Relaxed surfaces of PdTi4Te8 (P-3m1)

Miller indices refer to the conventional cell with roughly a = 7.8 Å, c = 6.4 Å. A slab's termination, or an adsorbate's site, needn't be the most stable one. Unless it was free, the lattice is the bulk crystal's, which may come from another functional.

A (02-21) slab (3 Pd, 24 Te and 12 Ti atoms, net moment 4.8 μB), relaxed in RPBE with the first 13 atoms held:
39
Lattice="7.9377 0 0 -3.9688 14.8475 0 0 0 22.5761" pbc="T T F"
Te 0 0.393 10.403
Te 3.969 0.386 10.397
Te -1.987 7.818 10.4
Te 1.987 7.818 10.4
Pd 0 5.832 10.656
Ti 3.969 5.832 10.656
Ti -1.984 13.256 10.656
Ti 1.984 13.256 10.656
Te 1.987 3.847 10.913
Te 5.951 3.847 10.913
Te 0 11.272 10.91
Te 3.969 11.279 10.916
Ti 0 8.749 12.18
Te 3.969 8.216 6.395
Te 0 8.851 7.033
Te 1.979 1.617 7.086
Te 5.959 1.617 7.086
Te 0 5.092 7.34
Pd 3.969 14.69 7.669
Ti 1.902 7.098 7.791
Ti 6.036 7.098 7.791
Te -2.031 12.764 7.842
Te 2.031 12.764 7.842
Ti 0 14.584 7.886
Te 3.969 5.12 8.023
Ti 0 2.597 8.699
Ti 3.969 0.175 13.048
Ti 1.883 4.364 13.485
Ti 6.055 4.364 13.485
Te 3.969 6.232 13.54
Ti 3.969 11.512 13.506
Pd 0 11.791 13.686
Te -2.09 13.582 13.684
Te 2.09 13.582 13.684
Te 0 6.396 13.841
Te -1.902 9.843 14.112
Te 1.902 9.843 14.112
Te 3.969 2.543 14.394
Te 0 2.719 14.534

A (02-21) slab with Cl added as an adsorbate (1 Cl, 3 Pd, 24 Te and 12 Ti atoms, net moment 4.7 μB), relaxed in RPBE with the first 25 atoms held:
40
Lattice="7.9377 0 0 -3.9688 14.8475 0 0 0 22.5761" pbc="T T F"
Te 3.969 8.216 5.145
Te 1.979 1.617 5.836
Te 5.959 1.617 5.836
Te 0 8.851 5.783
Te 0 5.092 6.09
Pd 3.969 14.69 6.419
Ti 1.902 7.098 6.541
Ti 6.036 7.098 6.541
Te -2.031 12.764 6.592
Te 2.031 12.764 6.592
Ti 0 14.584 6.636
Te 3.969 5.12 6.773
Ti 0 2.597 7.449
Te 3.969 0.386 9.147
Te -1.987 7.818 9.15
Te 1.987 7.818 9.15
Te 0 0.393 9.153
Pd 0 5.832 9.406
Ti 3.969 5.832 9.406
Ti -1.984 13.256 9.406
Ti 1.984 13.256 9.406
Te 1.987 3.847 9.663
Te 5.951 3.847 9.663
Te 0 11.272 9.66
Te 3.969 11.279 9.666
Ti -0.005 8.981 11.229
Ti 1.879 4.443 12.235
Ti 6.066 4.45 12.233
Te 3.971 6.323 12.241
Ti 3.993 11.716 12.239
Te 1.99 13.722 12.322
Te -2.039 13.78 12.323
Pd -0.057 11.857 12.401
Te 0.008 6.478 12.632
Te -1.961 9.951 12.973
Te 1.91 10.024 12.974
Te 0.001 2.746 13.191
Te 3.974 2.779 13.255
Ti 3.963 0.061 13.681
Cl -0.001 14.553 15.865

A (02-21) slab (3 Pd, 24 Te and 12 Ti atoms, net moment 4.8 μB), relaxed in RPBE with the first 25 atoms held:
39
Lattice="7.9377 0 0 -3.9688 14.8475 0 0 0 22.5761" pbc="T T F"
Te 3.969 8.216 5.145
Te 1.979 1.617 5.836
Te 5.959 1.617 5.836
Te 0 8.851 5.783
Te 0 5.092 6.09
Pd 3.969 14.69 6.419
Ti 1.902 7.098 6.541
Ti 6.036 7.098 6.541
Te -2.031 12.764 6.592
Te 2.031 12.764 6.592
Ti 0 14.584 6.636
Te 3.969 5.12 6.773
Ti 0 2.597 7.449
Te 3.969 0.386 9.147
Te -1.987 7.818 9.15
Te 1.987 7.818 9.15
Te 0 0.393 9.153
Pd 0 5.832 9.406
Ti 3.969 5.832 9.406
Ti -1.984 13.256 9.406
Ti 1.984 13.256 9.406
Te 1.987 3.847 9.663
Te 5.951 3.847 9.663
Te 0 11.272 9.66
Te 3.969 11.279 9.666
Ti -0.001 8.948 11.153
Ti 3.974 0.259 11.804
Ti 1.884 4.4 12.23
Ti 6.066 4.408 12.228
Ti 4.006 11.611 12.245
Te 3.973 6.262 12.283
Pd -0.072 11.886 12.424
Te 2.067 13.625 12.415
Te -2.129 13.718 12.398
Te 0.01 6.444 12.592
Te -1.939 9.91 12.97
Te 1.885 10 12.965
Te 3.977 2.604 13.191
Te 0.003 2.769 13.3
